Relaxed point defects in Y3PdSn3 (C2/m)

Each is one defect in a periodic cell, named by the atoms that it adds and removes. Nearby atoms may have rearranged, and its site needn't be the most stable one. Unless it was free, the lattice is the bulk crystal's, which may come from another functional.

One Y vacancy (Pd10Sn30Y29), relaxed in r2SCAN:
69
Lattice="-4.8256 0 14.0047 16.0139 0 -14.0304 21.6081 11.3099 -14.0432" pbc="T T T"
Y 30.52 9.049 -22.71
Sn 28.266 6.791 -21.677
Pd 26.404 6.792 -19.517
Y 28.705 9.053 -19.397
Sn 22.472 4.512 -17.337
Y 25.653 9.058 -17.284
Y 28.686 9.043 -15.155
Sn 20.495 4.495 -15.109
Y 23.05 6.758 -15.147
Sn 26.089 6.815 -15.122
Sn 17.062 2.195 -12.998
Y 20.155 6.773 -12.951
Sn 22.657 9.115 -13.011
Y 25.744 9.043 -12.931
Y 17.561 4.526 -10.821
Y 23.155 6.784 -10.834
Sn 20.753 9.036 -10.763
Y 17.563 9.053 -10.811
Sn 15.159 2.274 -10.75
Sn 20.746 4.522 -10.745
Y 14.511 4.526 -8.675
Y 20.105 6.784 -8.687
Pd 11.216 0 -8.558
Pd 16.806 2.255 -8.578
Pd 16.792 6.782 -8.555
Pd 22.4 9.055 -8.591
Sn 12.265 2.269 -7.656
Sn 17.846 4.519 -7.66
Sn 17.86 9.041 -7.669
Sn 9.344 0 -6.387
Sn 14.954 2.258 -6.424
Sn 14.929 6.78 -6.404
Sn 20.549 9.052 -6.437
Pd 10.399 2.273 -5.511
Pd 15.984 4.517 -5.5
Pd 15.993 9.037 -5.524
Y 12.685 0 -5.404
Y 12.677 4.529 -5.375
Y 18.271 6.781 -5.388
Sn 6.448 0 -3.262
Sn 12.044 2.242 -3.329
Y 15.234 2.252 -3.266
Sn 12.053 6.798 -3.32
Y 15.242 6.779 -3.255
Sn 17.638 9.068 -3.342
Y 9.704 0 -3.234
Y 9.648 4.531 -3.242
Y 7.078 2.267 -1.112
Sn 10.143 2.286 -1.099
Y 12.631 4.552 -1.13
Sn 15.737 9.024 -1.112
Sn 4.441 0 -1.042
Sn 6.694 0 1.021
Y 9.779 0 1.04
Sn 12.291 6.794 1.041
Y 4.136 2.267 1.112
Sn 6.697 4.516 1.054
Y 9.735 4.537 1.067
Y 7.143 2.257 3.207
Y 1.532 0 3.253
Sn 4.735 0 3.271
Sn 10.327 6.788 3.272
Y -1.509 0 5.344
Y 4.086 2.26 5.338
Pd 6.373 4.528 5.463
Sn 1.831 0 6.391
Sn 4.51 4.53 7.613
Pd -0.056 0 8.585
Y 2.271 2.257 8.651

One Pd vacancy (Pd9Sn30Y30), relaxed in r2SCAN:
69
Lattice="-4.8256 0 14.0047 16.0139 0 -14.0304 21.6081 11.3099 -14.0432" pbc="T T T"
Y 30.57 9.033 -22.704
Sn 28.296 6.788 -21.694
Pd 26.371 6.876 -19.558
Y 28.686 9.041 -19.432
Sn 22.459 4.528 -17.356
Y 25.631 8.983 -17.228
Y 23.057 6.786 -15.158
Y 28.647 9.065 -15.175
Sn 20.506 4.546 -15.088
Sn 26.1 6.764 -15.101
Sn 17.124 2.267 -12.97
Sn 22.718 9.042 -12.983
Y 25.758 9.05 -12.958
Y 20.161 6.794 -12.934
Y 17.562 4.527 -10.809
Y 23.156 6.783 -10.822
Y 17.567 9.046 -10.809
Sn 15.179 2.266 -10.72
Sn 20.744 4.537 -10.747
Sn 20.773 9.044 -10.732
Pd 11.228 0 -8.556
Y 14.537 4.491 -8.63
Pd 16.795 6.771 -8.562
Y 20.132 6.819 -8.642
Pd 16.757 2.24 -8.465
Pd 22.351 9.07 -8.478
Sn 12.279 2.278 -7.659
Sn 17.876 4.522 -7.676
Sn 17.873 9.032 -7.672
Sn 9.335 0 -6.391
Sn 14.943 6.753 -6.386
Sn 14.948 2.053 -6.321
Sn 20.542 9.257 -6.334
Pd 10.386 2.272 -5.511
Pd 15.951 4.434 -5.54
Pd 15.98 9.038 -5.524
Y 12.607 0 -5.422
Y 12.676 4.515 -5.386
Y 18.27 6.795 -5.399
Sn 6.395 0 -3.371
Sn 12.034 2.251 -3.323
Sn 12.039 6.782 -3.338
Y 15.223 6.779 -3.255
Sn 17.628 9.059 -3.336
Y 9.606 0 -3.237
Y 15.211 2.327 -3.21
Y 9.629 4.531 -3.242
Y 1.45 0 -1.114
Sn 4.499 0 -1.114
Y 7.039 2.245 -1.132
Sn 10.083 2.265 -1.093
Y 12.637 4.524 -1.14
Sn 15.677 9.045 -1.106
Sn 6.701 4.519 1.05
Sn 12.295 6.791 1.037
Sn 6.704 0 1.066
Y 9.748 0 1.083
Y 4.15 2.26 1.085
Y 9.742 4.516 1.084
Y 1.551 0 3.202
Y 7.147 2.264 3.208
Sn 4.731 0 3.279
Sn 10.324 6.773 3.271
Y -1.526 0 5.324
Y 4.136 2.276 5.344
Pd 6.375 4.539 5.456
Sn 1.928 0 6.288
Sn 4.523 4.557 7.632
Y 2.252 2.269 8.616

One Sn vacancy (Pd10Sn29Y30), relaxed in r2SCAN:
69
Lattice="-4.8256 0 14.0047 16.0139 0 -14.0304 21.6081 11.3099 -14.0432" pbc="T T T"
Y 30.598 9.029 -22.695
Sn 28.303 6.857 -21.714
Pd 26.406 6.792 -19.557
Y 28.603 9.135 -19.526
Sn 22.467 4.501 -17.368
Y 25.645 9.047 -17.281
Y 28.657 9.046 -15.165
Sn 20.515 4.528 -15.113
Y 23.06 6.795 -15.143
Sn 26.109 6.782 -15.126
Sn 17.119 2.215 -12.937
Y 20.171 6.802 -12.931
Y 25.757 9.045 -12.935
Sn 22.713 9.095 -12.949
Y 17.576 4.496 -10.819
Y 23.17 6.814 -10.832
Y 17.574 9.05 -10.833
Sn 15.155 2.249 -10.718
Sn 20.761 4.533 -10.748
Sn 20.749 9.061 -10.73
Y 14.521 4.52 -8.664
Y 20.116 6.79 -8.677
Pd 11.198 0 -8.533
Pd 16.833 2.118 -8.502
Pd 16.808 6.729 -8.547
Pd 22.427 9.192 -8.515
Sn 12.26 2.289 -7.674
Sn 17.883 4.453 -7.696
Sn 17.854 9.021 -7.687
Sn 9.191 0 -6.446
Sn 14.938 2.238 -6.419
Sn 14.932 6.799 -6.382
Sn 20.532 9.071 -6.432
Pd 10.39 2.231 -5.505
Pd 15.986 4.518 -5.539
Pd 15.985 9.079 -5.517
Y 12.571 0 -5.423
Y 12.665 4.534 -5.399
Y 18.259 6.776 -5.412
Sn 12.047 6.809 -3.35
Sn 6.44 0 -3.298
Y 9.616 0 -3.319
Sn 12.041 2.263 -3.326
Y 15.225 2.263 -3.263
Y 15.23 6.796 -3.254
Sn 17.635 9.047 -3.339
Y 9.635 4.514 -3.241
Y 1.44 0 -1.109
Sn 4.485 0 -1.069
Sn 10.096 2.242 -1.092
Y 7.049 2.264 -1.122
Y 12.64 4.515 -1.126
Sn 15.69 9.068 -1.105
Sn 6.705 0 1.036
Sn 12.303 6.773 1.04
Y 9.743 0 1.101
Y 4.149 2.265 1.108
Sn 6.709 4.537 1.053
Y 9.751 4.508 1.086
Y 7.155 2.26 3.184
Sn 4.743 0 3.29
Sn 10.342 6.777 3.269
Y 1.542 0 3.491
Y -1.564 0 5.366
Y 4.164 2.281 5.352
Pd 6.389 4.581 5.471
Sn 4.512 4.51 7.635
Y 2.169 2.175 8.522
Pd -0.175 0 8.653
